Relaxed structures: Pm-3m MgPd(100) on I4/mmm Sr3Ti2O7(001)

8 cells of MgPd(100) on 5 of Sr3Ti2O7(001), with [01-1] along [2-10]; the film is strained by −2.0% and −2.0% in the plane and +3.4% along its normal. The learned potential PET-MAD placed the film on the substrate, for up to three pairs of terminations. DFT then relaxed up to 6 Å on each side of the interface, with the rest of the substrate held and the rest of the film rigid, and the same atoms of each slab alone.

The interface (32 Mg, 70 O, 32 Pd, 30 Sr and 20 Ti atoms), relaxed in r2SCAN+rVV10:
184
Lattice="3.896 7.7921 0 -7.7921 3.896 0 0 0 44.8" pbc="T T F"
O -3.9 3.893 6.711
O -0.004 3.893 6.711
O -3.9 7.789 6.711
O -0.004 7.789 6.711
O 3.892 7.789 6.711
Sr -1.94 1.952 6.912
Sr -5.836 5.848 6.912
Sr -1.94 5.848 6.912
Sr 1.956 5.848 6.912
Sr -1.94 9.744 6.912
Ti -7.787 3.898 8.62
Ti -3.891 3.898 8.62
Ti 0.005 3.898 8.62
Ti -3.891 7.794 8.62
Ti 0.005 7.794 8.62
O -0.001 1.946 8.66
O -5.845 3.894 8.66
O -1.949 3.894 8.66
O 1.947 3.894 8.66
O -3.897 5.842 8.66
O -0.001 5.842 8.66
O -1.949 7.79 8.66
O 1.947 7.79 8.66
O -3.897 9.738 8.66
O -0.001 9.738 8.66
Sr -1.943 1.949 10.643
O -3.898 3.894 10.628
O -0.002 3.894 10.628
Sr -5.839 5.845 10.643
Sr -1.943 5.845 10.643
Sr 1.953 5.845 10.643
O -3.898 7.79 10.628
O -0.002 7.79 10.628
O 3.894 7.79 10.628
Sr -1.943 9.741 10.643
Ti 0 0 12.597
O -3.896 1.948 12.568
O 0 1.948 12.568
O -5.844 3.896 12.568
Ti -3.896 3.896 12.597
O -1.948 3.896 12.568
Ti 0 3.896 12.597
O 1.948 3.896 12.568
O -3.896 5.844 12.568
O 0 5.844 12.568
Ti -3.896 7.792 12.597
O -1.948 7.792 12.568
Ti 0 7.792 12.597
O 1.948 7.792 12.568
O -3.896 9.74 12.568
Sr -1.948 1.948 14.365
Sr -5.844 5.844 14.365
Sr -1.948 5.844 14.365
Sr 1.948 5.844 14.365
Sr -1.948 9.74 14.365
O 0 0 14.554
O -3.896 3.896 14.554
O 0 3.896 14.554
O -3.896 7.792 14.554
O 0 7.792 14.554
O -1.948 1.948 16.84
O -5.844 5.844 16.84
O -1.948 5.844 16.84
O 1.948 5.844 16.84
O -1.948 9.74 16.84
Sr 0 0 17.029
Sr -3.896 3.896 17.029
Sr 0 3.896 17.029
Sr -3.896 7.792 17.029
Sr 0 7.792 17.029
O -3.896 1.948 18.826
Ti -1.948 1.948 18.797
O 0 1.948 18.826
O -5.844 3.896 18.826
O -1.948 3.896 18.826
O 1.948 3.896 18.826
Ti -5.844 5.844 18.797
O -3.896 5.844 18.826
Ti -1.948 5.844 18.797
O 0 5.844 18.826
Ti 1.948 5.844 18.797
O -1.948 7.792 18.826
O 1.948 7.792 18.826
O -3.896 9.74 18.826
Ti -1.948 9.74 18.797
O -1.953 1.961 20.772
Sr -7.785 3.905 20.769
Sr -3.906 3.904 20.769
Sr 0.008 3.888 20.769
O -5.844 5.844 20.76
O -1.942 5.831 20.772
O 1.961 5.849 20.772
Sr -3.905 7.782 20.769
Sr -0.001 7.792 20.767
O -1.961 9.735 20.772
Ti -1.955 1.955 22.741
O -0.014 1.961 22.732
O -5.857 3.881 22.732
O -1.947 3.896 22.731
O -3.881 5.831 22.731
Ti -1.944 5.836 22.741
O 0.013 5.84 22.696
Ti 1.954 5.849 22.741
O -5.831 7.807 22.731
O -1.952 7.779 22.696
O 1.952 7.805 22.697
O -3.896 9.74 22.731
Ti -1.957 9.734 22.741
O -0.013 9.744 22.696
Ti -5.846 5.843 22.79
Sr -0.043 0.027 24.504
Sr -3.925 3.854 24.504
Sr 0.026 3.938 24.504
Sr -3.856 7.765 24.504
Sr -0.001 7.792 24.488
O -5.843 5.845 24.635
O -2.035 1.944 24.697
O -1.861 5.848 24.696
O 1.944 5.931 24.696
O -1.944 9.653 24.697
Pd -2.67 1.947 26.877
Pd -1.227 5.844 26.877
Pd 1.946 6.565 26.877
Pd -1.948 9.018 26.877
Pd 0.074 2.77 27.227
Pd -6.668 3.97 27.227
Pd -3.972 5.02 27.227
Pd -5.022 7.716 27.227
Mg -0.001 7.791 28.342
Mg -1.949 3.895 28.533
Mg -3.897 9.739 28.533
Mg -1.017 0.834 28.561
Mg -4.732 2.879 28.561
Mg 0.834 4.911 28.561
Mg -2.881 6.956 28.561
Mg -5.845 5.843 28.828
Pd -2.893 1.909 30.193
Pd -1.004 5.882 30.193
Pd 1.909 6.788 30.193
Pd -1.911 8.795 30.193
Pd -0.057 2.915 30.271
Pd -6.813 3.84 30.271
Pd -3.841 4.875 30.271
Pd -4.877 7.847 30.271
Mg -0.979 0.949 31.902
Mg -4.847 2.917 31.902
Mg -1.949 3.895 31.913
Mg 0.949 4.874 31.902
Mg -5.845 5.843 31.919
Mg -2.919 6.841 31.902
Mg -0.001 7.791 31.89
Mg -3.897 9.739 31.913
Pd -2.923 1.947 33.564
Pd -0.001 2.921 33.564
Pd -6.819 3.895 33.564
Pd -3.897 4.869 33.564
Pd -0.975 5.843 33.564
Pd 1.947 6.817 33.564
Pd -4.871 7.792 33.564
Pd -1.949 8.765 33.564
Mg -0.976 0.974 35.164
Mg -4.872 2.922 35.164
Mg -1.95 3.896 35.164
Mg 0.972 4.87 35.164
Mg -5.846 5.844 35.164
Mg -2.924 6.818 35.164
Mg -0.002 7.792 35.164
Mg -3.898 9.74 35.164
Pd -2.924 1.949 36.82
Pd -0.002 2.923 36.82
Pd -6.82 3.897 36.82
Pd -3.898 4.871 36.82
Pd -0.976 5.845 36.82
Pd 1.946 6.819 36.82
Pd -4.872 7.793 36.82
Pd -1.95 8.767 36.82
Mg -0.979 0.977 38.337
Mg -4.875 2.925 38.337
Mg -1.953 3.899 38.337
Mg 0.969 4.873 38.337
Mg -5.849 5.847 38.337
Mg -2.927 6.821 38.337
Mg -0.005 7.795 38.337
Mg -3.901 9.743 38.337

The strained slab of Pm-3m MgPd(100) alone (32 Mg and 32 Pd atoms), relaxed in r2SCAN+rVV10:
64
Lattice="3.896 7.7921 0 -7.7921 3.896 0 0 0 25.6" pbc="T T F"
Pd -2.922 1.947 7.125
Pd -0.001 2.919 7.125
Pd -6.82 3.895 7.125
Pd -3.896 4.869 7.125
Pd -0.976 5.842 7.125
Pd 1.949 6.816 7.125
Pd -4.869 7.79 7.125
Pd -1.949 8.764 7.126
Mg -0.975 0.972 8.609
Mg -4.87 2.92 8.607
Mg -1.948 3.894 8.608
Mg 0.973 4.868 8.606
Mg -5.845 5.842 8.607
Mg -2.922 6.816 8.609
Mg 0 7.79 8.607
Mg -3.896 9.738 8.608
Pd -2.923 1.946 10.284
Pd 0 2.92 10.284
Pd -6.818 3.894 10.284
Pd -3.897 4.868 10.284
Pd -0.974 5.842 10.284
Pd 1.947 6.816 10.283
Pd -4.871 7.79 10.283
Pd -1.948 8.764 10.283
Mg -0.974 0.972 11.932
Mg -4.87 2.92 11.932
Mg -1.948 3.894 11.932
Mg 0.974 4.868 11.933
Mg -5.844 5.842 11.933
Mg -2.922 6.816 11.932
Mg 0 7.79 11.932
Mg -3.896 9.738 11.932
Pd -2.922 1.945 13.568
Pd 0 2.919 13.568
Pd -6.818 3.893 13.568
Pd -3.896 4.867 13.568
Pd -0.974 5.841 13.568
Pd 1.948 6.815 13.568
Pd -4.87 7.79 13.568
Pd -1.948 8.764 13.568
Mg -0.975 0.972 15.167
Mg -4.871 2.92 15.167
Mg -1.949 3.894 15.167
Mg 0.973 4.868 15.167
Mg -5.845 5.842 15.167
Mg -2.923 6.816 15.167
Mg -0.001 7.79 15.167
Mg -3.897 9.738 15.167
Pd -2.923 1.947 16.824
Pd -0.001 2.921 16.824
Pd -6.819 3.895 16.824
Pd -3.897 4.869 16.824
Pd -0.975 5.843 16.824
Pd 1.947 6.817 16.824
Pd -4.871 7.791 16.824
Pd -1.949 8.765 16.824
Mg -0.979 0.975 18.34
Mg -4.875 2.923 18.34
Mg -1.953 3.897 18.34
Mg 0.969 4.871 18.34
Mg -5.849 5.845 18.34
Mg -2.927 6.819 18.34
Mg -0.005 7.793 18.34
Mg -3.901 9.741 18.34

The interface (32 Mg, 70 O, 32 Pd, 30 Sr and 20 Ti atoms), relaxed in r2SCAN+rVV10:
184
Lattice="3.896 7.7921 0 -7.7921 3.896 0 0 0 44.8" pbc="T T F"
O -3.9 3.893 6.617
O -0.004 3.893 6.617
O -3.9 7.789 6.617
O -0.004 7.789 6.617
O 3.892 7.789 6.617
Sr -1.94 1.952 6.817
Sr -5.836 5.848 6.817
Sr -1.94 5.848 6.817
Sr 1.956 5.848 6.817
Sr -1.94 9.744 6.817
Ti -7.787 3.898 8.526
Ti -3.891 3.898 8.526
Ti 0.005 3.898 8.526
Ti -3.891 7.794 8.526
Ti 0.005 7.794 8.526
O -0.001 1.946 8.565
O -5.845 3.894 8.565
O -1.949 3.894 8.565
O 1.947 3.894 8.565
O -3.897 5.842 8.565
O -0.001 5.842 8.565
O -1.949 7.79 8.565
O 1.947 7.79 8.565
O -3.897 9.738 8.565
O -0.001 9.738 8.565
Sr -1.943 1.949 10.548
O -3.898 3.894 10.533
O -0.002 3.894 10.533
Sr -5.839 5.845 10.548
Sr -1.943 5.845 10.548
Sr 1.953 5.845 10.548
O -3.898 7.79 10.533
O -0.002 7.79 10.533
O 3.894 7.79 10.533
Sr -1.943 9.741 10.548
Ti 0 0 12.502
O -3.896 1.948 12.473
O 0 1.948 12.473
O -5.844 3.896 12.473
Ti -3.896 3.896 12.502
O -1.948 3.896 12.473
Ti 0 3.896 12.502
O 1.948 3.896 12.473
O -3.896 5.844 12.473
O 0 5.844 12.473
Ti -3.896 7.792 12.502
O -1.948 7.792 12.473
Ti 0 7.792 12.502
O 1.948 7.792 12.473
O -3.896 9.74 12.473
Sr -1.948 1.948 14.271
Sr -5.844 5.844 14.271
Sr -1.948 5.844 14.271
Sr 1.948 5.844 14.271
Sr -1.948 9.74 14.271
O 0 0 14.459
O -3.896 3.896 14.459
O 0 3.896 14.459
O -3.896 7.792 14.459
O 0 7.792 14.459
O -1.948 1.948 16.746
O -5.844 5.844 16.746
O -1.948 5.844 16.746
O 1.948 5.844 16.746
O -1.948 9.74 16.746
Sr 0 0 16.934
Sr -3.896 3.896 16.934
Sr 0 3.896 16.934
Sr -3.896 7.792 16.934
Sr 0 7.792 16.934
O -3.896 1.948 18.732
Ti -1.948 1.948 18.703
O 0 1.948 18.732
O -5.844 3.896 18.732
O -1.948 3.896 18.732
O 1.948 3.896 18.732
Ti -5.844 5.844 18.703
O -3.896 5.844 18.732
Ti -1.948 5.844 18.703
O 0 5.844 18.732
Ti 1.948 5.844 18.703
O -1.948 7.792 18.732
O 1.948 7.792 18.732
O -3.896 9.74 18.732
Ti -1.948 9.74 18.703
Sr -3.897 3.896 20.646
O -1.921 1.957 20.697
Sr 0.008 3.907 20.655
O -5.872 5.837 20.696
O 1.947 5.844 20.688
O -1.956 5.871 20.697
Sr -3.909 7.8 20.655
Sr 0.011 7.783 20.655
Sr 3.886 7.781 20.655
O -1.939 9.713 20.696
O -3.873 1.938 22.602
Ti -1.936 1.965 22.631
O -5.855 3.872 22.601
O -1.939 3.921 22.602
Ti -5.858 5.827 22.632
O -3.921 5.855 22.602
Ti -1.967 5.857 22.632
Ti -1.931 9.727 22.629
O -0.001 1.948 22.674
O 1.925 3.872 22.666
Ti 1.947 5.844 22.69
O -0.025 5.865 22.668
O -1.948 7.792 22.674
O 1.968 7.817 22.665
O -3.872 9.718 22.661
Sr -3.898 3.896 24.293
Sr -0.027 3.931 24.34
Sr -3.931 7.769 24.339
Sr 0.035 7.819 24.341
Sr -3.871 11.649 24.34
O 1.954 5.846 24.554
O -1.953 2.127 24.683
O -5.843 5.665 24.682
O -2.129 5.842 24.684
O -1.774 9.743 24.682
Mg -1.957 2.595 26.706
Mg -5.848 5.2 26.706
Mg -2.602 5.841 26.706
Mg -1.311 9.743 26.705
Mg 1.042 3.986 27.445
Mg 0.079 6.739 27.444
Mg 2.83 7.702 27.441
Mg -3.998 8.847 27.442
Pd -3.905 3.897 28.116
Pd -0.01 1.948 28.593
Pd -1.103 4.731 28.571
Pd -4.74 6.7 28.569
Pd -1.96 7.793 28.593
Pd 0.823 8.886 28.567
Pd -2.813 10.856 28.565
Pd 1.937 5.845 29.007
Mg -2.005 2.901 30.264
Mg -5.809 4.891 30.264
Mg -2.913 5.799 30.265
Mg -1.006 9.787 30.263
Mg 0.952 3.837 30.383
Mg -0.071 6.83 30.382
Mg 2.922 7.852 30.381
Mg -3.848 8.757 30.382
Pd -0.011 1.948 31.94
Pd -3.907 3.896 31.932
Pd -1.011 4.84 31.919
Pd 1.937 5.845 31.949
Pd -4.851 6.793 31.919
Pd -1.959 7.793 31.94
Pd 0.932 8.792 31.918
Pd -2.908 10.745 31.919
Mg -1.959 2.923 33.577
Mg 0.963 3.897 33.577
Mg -5.855 4.871 33.577
Mg -2.933 5.845 33.577
Mg -0.011 6.819 33.577
Mg 2.911 7.793 33.577
Mg -3.907 8.767 33.577
Mg -0.985 9.741 33.577
Pd -0.009 1.95 35.159
Pd -3.905 3.898 35.159
Pd -0.983 4.872 35.159
Pd 1.939 5.846 35.159
Pd -4.879 6.82 35.159
Pd -1.957 7.794 35.159
Pd 0.965 8.768 35.159
Pd -2.931 10.716 35.159
Mg -1.96 2.923 36.814
Mg 0.962 3.897 36.814
Mg -5.856 4.871 36.814
Mg -2.934 5.845 36.814
Mg -0.011 6.819 36.814
Mg 2.91 7.793 36.814
Mg -3.908 8.767 36.814
Mg -0.985 9.741 36.814
Pd -0.012 1.95 38.278
Pd -3.908 3.898 38.278
Pd -0.986 4.872 38.278
Pd 1.936 5.846 38.278
Pd -4.882 6.82 38.278
Pd -1.96 7.794 38.278
Pd 0.962 8.768 38.278
Pd -2.934 10.716 38.278

The strained slab of Pm-3m MgPd(100) alone (32 Mg and 32 Pd atoms), relaxed in r2SCAN+rVV10:
64
Lattice="3.896 7.7921 0 -7.7921 3.896 0 0 0 25.6" pbc="T T F"
Mg -1.963 2.922 7.209
Mg 0.959 3.896 7.209
Mg -5.859 4.87 7.208
Mg -2.937 5.844 7.209
Mg -0.015 6.818 7.209
Mg 2.907 7.792 7.209
Mg -3.911 8.766 7.208
Mg -0.989 9.74 7.208
Pd -0.015 1.947 8.734
Pd -3.911 3.896 8.734
Pd -0.989 4.87 8.734
Pd 1.933 5.844 8.734
Pd -4.885 6.818 8.734
Pd -1.963 7.792 8.734
Pd 0.959 8.766 8.734
Pd -2.937 10.714 8.733
Mg -1.963 2.921 10.408
Mg 0.959 3.895 10.408
Mg -5.859 4.869 10.408
Mg -2.937 5.843 10.408
Mg -0.015 6.817 10.408
Mg 2.907 7.791 10.408
Mg -3.911 8.765 10.408
Mg -0.989 9.739 10.408
Pd -0.015 1.946 12.006
Pd -3.911 3.895 12.006
Pd -0.989 4.869 12.006
Pd 1.933 5.843 12.006
Pd -4.885 6.817 12.006
Pd -1.963 7.791 12.006
Pd 0.959 8.765 12.006
Pd -2.937 10.713 12.006
Mg -1.963 2.92 13.643
Mg 0.959 3.894 13.643
Mg -5.859 4.868 13.643
Mg -2.937 5.842 13.643
Mg -0.015 6.816 13.643
Mg 2.907 7.79 13.643
Mg -3.911 8.764 13.643
Mg -0.989 9.738 13.643
Pd -0.013 1.947 15.226
Pd -3.91 3.895 15.226
Pd -0.988 4.869 15.226
Pd 1.935 5.843 15.226
Pd -4.884 6.817 15.226
Pd -1.961 7.791 15.226
Pd 0.961 8.765 15.226
Pd -2.936 10.713 15.226
Mg -1.964 2.921 16.881
Mg 0.958 3.895 16.881
Mg -5.86 4.869 16.881
Mg -2.938 5.843 16.881
Mg -0.016 6.817 16.881
Mg 2.906 7.791 16.881
Mg -3.912 8.765 16.881
Mg -0.99 9.739 16.881
Pd -0.016 1.947 18.345
Pd -3.912 3.895 18.345
Pd -0.99 4.869 18.345
Pd 1.932 5.843 18.345
Pd -4.886 6.817 18.345
Pd -1.964 7.791 18.345
Pd 0.958 8.765 18.345
Pd -2.938 10.713 18.345
